Relaxed surfaces of TaSbFe (F-43m)

Miller indices refer to the conventional cell with roughly a = 5.9 Å. A slab's termination, or an adsorbate's site, needn't be the most stable one. Unless it was free, the lattice is the bulk crystal's, which may come from another functional.

A (111) slab (5 Fe, 5 Sb and 5 Ta atoms), relaxed in r2SCAN with the first 7 atoms held:
15
Lattice="4.1817 0 0 -2.0909 3.6215 0 0 0 30.2647" pbc="T T F"
Fe 0 0 11.718
Ta 0 2.414 12.572
Sb 0 0 14.279
Fe 0 2.414 15.132
Ta 2.091 1.207 15.986
Sb 0 2.414 17.693
Fe 2.091 1.207 18.547
Sb 0 2.414 7.529
Fe 2.091 1.207 8.33
Ta 0 0 9.144
Sb 2.091 1.207 10.873
Ta 0 0 19.388
Sb 2.091 1.207 21.127
Fe 0 0 21.954
Ta 0 2.414 22.734

A (110) slab (7 Fe, 7 Sb and 7 Ta atoms), relaxed in r2SCAN:
21
Lattice="4.1817 0 0 0 5.9139 0 0 0 27.4452" pbc="T T F"
Sb 0 3.039 7.266
Ta 0 0.001 7.579
Fe 2.091 1.437 7.583
Ta 2.091 2.911 9.473
Fe 0 4.468 9.518
Sb 2.091 5.883 9.593
Ta 0 0.005 11.647
Fe 2.091 1.475 11.643
Sb 0 2.959 11.612
Ta 2.091 2.958 13.723
Fe 0 4.437 13.723
Sb 2.091 5.911 13.723
Ta 0 0.005 15.798
Fe 2.091 1.475 15.802
Sb 0 2.959 15.833
Fe 0 4.468 17.927
Sb 2.091 5.883 17.852
Ta 2.091 2.911 17.972
Ta 0 0.001 19.867
Fe 2.091 1.437 19.862
Sb 0 3.039 20.18

A (331) slab (10 Fe, 10 Sb and 10 Ta atoms), relaxed in r2SCAN with the first 12 atoms held:
30
Lattice="4.1817 0 0 2.0909 9.1139 0 0 0 27.789" pbc="T T F"
Sb 4.182 3.837 11.52
Fe 2.091 2.398 11.859
Ta 4.182 0.959 12.199
Sb 2.091 7.195 12.877
Fe 4.182 5.756 13.216
Ta 2.091 4.317 13.555
Sb 2.091 1.439 14.234
Fe 0 0 14.573
Ta 4.182 7.675 14.912
Sb 4.182 4.797 15.59
Fe 2.091 3.358 15.93
Ta 4.182 1.919 16.269
Sb 4.182 2.755 7.501
Fe 2.091 1.37 7.921
Ta 2.091 9.04 8.264
Sb 2.091 6.224 8.664
Fe 4.182 4.752 9.15
Ta 2.091 3.35 9.447
Sb 2.091 0.466 10.222
Fe 2.091 8.169 10.484
Ta 4.182 6.676 10.788
Sb 2.091 8.136 16.958
Fe 4.182 6.744 17.322
Ta 2.091 5.244 17.689
Sb 2.091 2.324 18.26
Fe 4.182 0.957 18.631
Ta 4.182 8.589 18.966
Sb 4.182 5.818 19.82
Fe 2.091 4.181 19.887
Ta 4.182 2.809 20.189

A (100) slab (10 Fe, 10 Sb and 10 Ta atoms), relaxed in r2SCAN:
30
Lattice="5.9139 0 0 0 5.9139 0 0 0 29.6847" pbc="T T F"
Fe 1.478 4.435 7.765
Sb 3.101 0.145 8.76
Sb 5.769 2.812 8.76
Ta 2.836 3.078 9.051
Ta 0.121 5.793 9.051
Fe 1.478 1.478 10.431
Fe 4.435 4.435 10.431
Ta 0.001 2.959 11.841
Ta 2.956 5.912 11.841
Sb 5.91 0.004 11.923
Sb 2.96 2.953 11.923
Fe 4.435 1.478 13.355
Fe 1.478 4.435 13.366
Ta 0.002 0 14.842
Sb 2.959 0 14.842
Ta 2.954 2.957 14.842
Sb 5.912 2.957 14.842
Fe 1.478 1.478 16.318
Fe 4.435 4.435 16.33
Ta 2.956 0.002 17.844
Ta 0.001 2.955 17.844
Sb 2.96 2.961 17.762
Sb 5.91 5.91 17.762
Fe 4.435 1.478 19.253
Fe 1.478 4.435 19.253
Ta 0.121 0.121 20.634
Ta 2.836 2.836 20.634
Sb 5.769 3.101 20.924
Sb 3.101 5.769 20.924
Fe 1.478 1.478 21.919
